Relaxed crystal structures

Cs2NbSCl5 (I4mm), relaxed in r2SCAN+rVV10:
{"group": "I4mm", "cell": {"a": 7.181, "c": 10.363}, "sites": [["Cs", "4b", 0, 0.5, 0], ["Nb", "2a", 0, 0, 0.2286], ["S", "2a", 0, 0, 0.0169], ["Cl", "2a", 0, 0, 0.4801], ["Cl", "8c", 0.237, 0.237, 0.2525]]}

CsGeCl3 (R3m), relaxed in HSE06:
{"group": "R3m", "cell": {"a": 7.809, "c": 9.653}, "sites": [["Cs", "3a", 0, 0, 0], ["Ge", "3a", 0, 0, 0.4829], ["Cl", "9b", 0.148, -0.148, 0.3526]]}

CsGeBrCl2 (P31), relaxed in r2SCAN+rVV10:
{"group": "P3_1", "cell": {"a": 7.653, "c": 9.54}, "sites": [["Cs", "3a", 0.3346, -0.0061, 0], ["Ge", "3a", 0.3334, 0.0166, 0.4812], ["Br", "3a", 0.5056, -0.1418, 0.3441], ["Cl", "3a", 0.5, 0.3291, 0.359], ["Cl", "3a", 0.042, -0.1279, 0.3355]]}

Cs4MgGe3Cl12 (R3m), relaxed in r2SCAN+rVV10:
{"group": "R3m", "cell": {"a": 14.841, "c": 9.098}, "sites": [["Cs", "3a", 0, 0, 0], ["Cs", "9b", 0.499, -0.499, -0.0081], ["Mg", "3a", 0, 0, 0.488], ["Ge", "9b", 0.4992, -0.4992, 0.4825], ["Cl", "9b", -0.0808, 0.0808, 0.3377], ["Cl", "9b", 0.0802, -0.0802, 0.6598], ["Cl", "18c", 0.422, 0.0748, 0.3397]]}

Cs4ZnGe3Cl12 (R3m), relaxed in r2SCAN+rVV10:
{"group": "R3m", "cell": {"a": 14.87, "c": 9.227}, "sites": [["Cs", "3a", 0, 0, 0], ["Cs", "9b", 0.4981, -0.4981, -0.0093], ["Zn", "3a", 0, 0, 0.4507], ["Ge", "9b", 0.4943, -0.4943, 0.4724], ["Cl", "9b", -0.0807, 0.0807, 0.3508], ["Cl", "9b", 0.0808, -0.0808, 0.6674], ["Cl", "18c", 0.4207, 0.0713, 0.3365]]}

Cs4MgGe3Cl12 (R3m), relaxed in r2SCAN+rVV10:
{"group": "R3m", "cell": {"a": 7.36, "c": 36.255}, "sites": [["Cs", "3a", 0, 0, 0.121], ["Cs", "3a", 0, 0, 0.3682], ["Cs", "3a", 0, 0, 0.6201], ["Cs", "3a", 0, 0, 0.8735], ["Mg", "3a", 0, 0, -0.0062], ["Ge", "3a", 0, 0, 0.2437], ["Ge", "3a", 0, 0, 0.4917], ["Ge", "3a", 0, 0, 0.7412], ["Cl", "9b", 0.1599, -0.1599, 0.9576], ["Cl", "9b", 0.1617, -0.1617, 0.2051], ["Cl", "9b", 0.1636, -0.1636, 0.454], ["Cl", "9b", 0.1705, -0.1705, 0.7041]]}

Cs2ZnGeCl6 (R3m), relaxed in r2SCAN+rVV10:
{"group": "R3m", "cell": {"a": 7.183, "c": 22.331}, "sites": [["Cs", "3a", 0, 0, 0.266], ["Cs", "3a", 0, 0, 0.7863], ["Zn", "3a", 0, 0, 0.0039], ["Ge", "3a", 0, 0, 0.4258], ["Cl", "9b", -0.1728, -0.3456, 0.9898], ["Cl", "9b", -0.1604, -0.3208, 0.4774]]}

Cs2ZnGeCl6 (R3m), relaxed in r2SCAN+rVV10:
{"group": "R3m", "cell": {"a": 7.224, "c": 17.706}, "sites": [["Cs", "3a", 0, 0, 0.266], ["Cs", "3a", 0, 0, 0.7661], ["Zn", "3a", 0, 0, 0.013], ["Ge", "3a", 0, 0, 0.5131], ["Cl", "9b", -0.1611, 0.1611, 0.9362], ["Cl", "9b", -0.172, 0.172, 0.4305]]}

Cs4ZnGe3Cl12 (R3m), relaxed in r2SCAN+rVV10:
{"group": "R3m", "cell": {"a": 7.397, "c": 37.211}, "sites": [["Cs", "3a", 0, 0, 0.131], ["Cs", "3a", 0, 0, 0.3819], ["Cs", "3a", 0, 0, 0.6325], ["Cs", "3a", 0, 0, 0.8831], ["Zn", "3a", 0, 0, -0.0037], ["Ge", "3a", 0, 0, 0.2531], ["Ge", "3a", 0, 0, 0.5013], ["Ge", "3a", 0, 0, 0.7487], ["Cl", "9b", 0.1617, -0.1617, 0.9727], ["Cl", "9b", 0.1575, -0.1575, 0.2184], ["Cl", "9b", 0.1589, -0.1589, 0.4671], ["Cl", "9b", 0.1644, -0.1644, 0.7161]]}

Cs4ZnGe3Cl12 (Cm), relaxed in r2SCAN+rVV10:
{"group": "Cm", "cell": {"a": 12.736, "b": 7.628, "c": 12.74, "beta": 104.19}, "sites": [["Cs", "2a", 0.131, 0, 0.393], ["Cs", "2a", 0.3801, 0, 0.1392], ["Cs", "2a", 0.6112, 0, 0.8921], ["Cs", "2a", 0.8651, 0, 0.645], ["Zn", "2a", 0.9577, 0, 0.9818], ["Ge", "2a", 0.2289, 0, 0.7586], ["Ge", "2a", 0.4926, 0, 0.5072], ["Ge", "2a", 0.7494, 0, 0.2561], ["Cl", "2a", 0.1151, 0, 0.9314], ["Cl", "4b", 0.8688, 0.2415, 0.8986], ["Cl", "2a", 0.3586, 0, 0.6441], ["Cl", "4b", 0.1212, 0.2292, 0.6559], ["Cl", "2a", 0.6393, 0, 0.3999], ["Cl", "4b", 0.3925, 0.2269, 0.4022], ["Cl", "2a", 0.923, 0, 0.1476], ["Cl", "4b", 0.6485, 0.2232, 0.1548]]}

Cs3ScGe3Cl12 (R3m), relaxed in r2SCAN+rVV10:
{"group": "R3m", "cell": {"a": 14.973, "c": 9.237}, "sites": [["Cs", "9b", 0.4975, -0.4975, -0.008], ["Sc", "3a", 0, 0, 0.4913], ["Ge", "9b", 0.4949, -0.4949, 0.4794], ["Cl", "9b", -0.0802, 0.0802, 0.3528], ["Cl", "9b", 0.0786, -0.0786, 0.6605], ["Cl", "18c", 0.4176, 0.0633, 0.344]]}

Cs3InGe3Cl12 (R3m), relaxed in r2SCAN+rVV10:
{"group": "R3m", "cell": {"a": 14.984, "c": 9.271}, "sites": [["Cs", "9b", 0.4974, -0.4974, -0.008], ["In", "3a", 0, 0, 0.4888], ["Ge", "9b", 0.496, -0.496, 0.475], ["Cl", "9b", -0.0824, 0.0824, 0.352], ["Cl", "9b", 0.0788, -0.0788, 0.6639], ["Cl", "18c", 0.4179, 0.0645, 0.3409]]}

Cs3Ge3SbCl12 (R3m), relaxed in r2SCAN+rVV10:
{"group": "R3m", "cell": {"a": 15.324, "c": 9.28}, "sites": [["Cs", "9b", 0.5, -0.5, -0.008], ["Sb", "3a", 0, 0, 0.4932], ["Ge", "9b", 0.4996, -0.4996, 0.4714], ["Cl", "9b", -0.0779, 0.0779, 0.3477], ["Cl", "9b", 0.0891, -0.0891, 0.6664], ["Cl", "18c", 0.42, 0.0687, 0.3373]]}

Cs4CdGe3Cl12 (R3m), relaxed in r2SCAN+rVV10:
{"group": "R3m", "cell": {"a": 14.967, "c": 9.167}, "sites": [["Cs", "3a", 0, 0, 0], ["Cs", "9b", 0.4996, -0.4996, -0.0027], ["Cd", "3a", 0, 0, 0.4946], ["Ge", "9b", 0.5009, -0.5009, 0.4878], ["Cl", "9b", -0.0834, 0.0834, 0.3348], ["Cl", "9b", 0.0822, -0.0822, 0.6658], ["Cl", "18c", 0.4228, 0.0756, 0.3451]]}

CsGeCl3 (R3m), relaxed in PBEsol:
{"group": "R3m", "cell": {"a": 7.492, "c": 9.235}, "sites": [["Cs", "3a", 0, 0, 0], ["Ge", "3a", 0, 0, 0.4875], ["Cl", "9b", 0.1563, -0.1563, 0.3456]]}
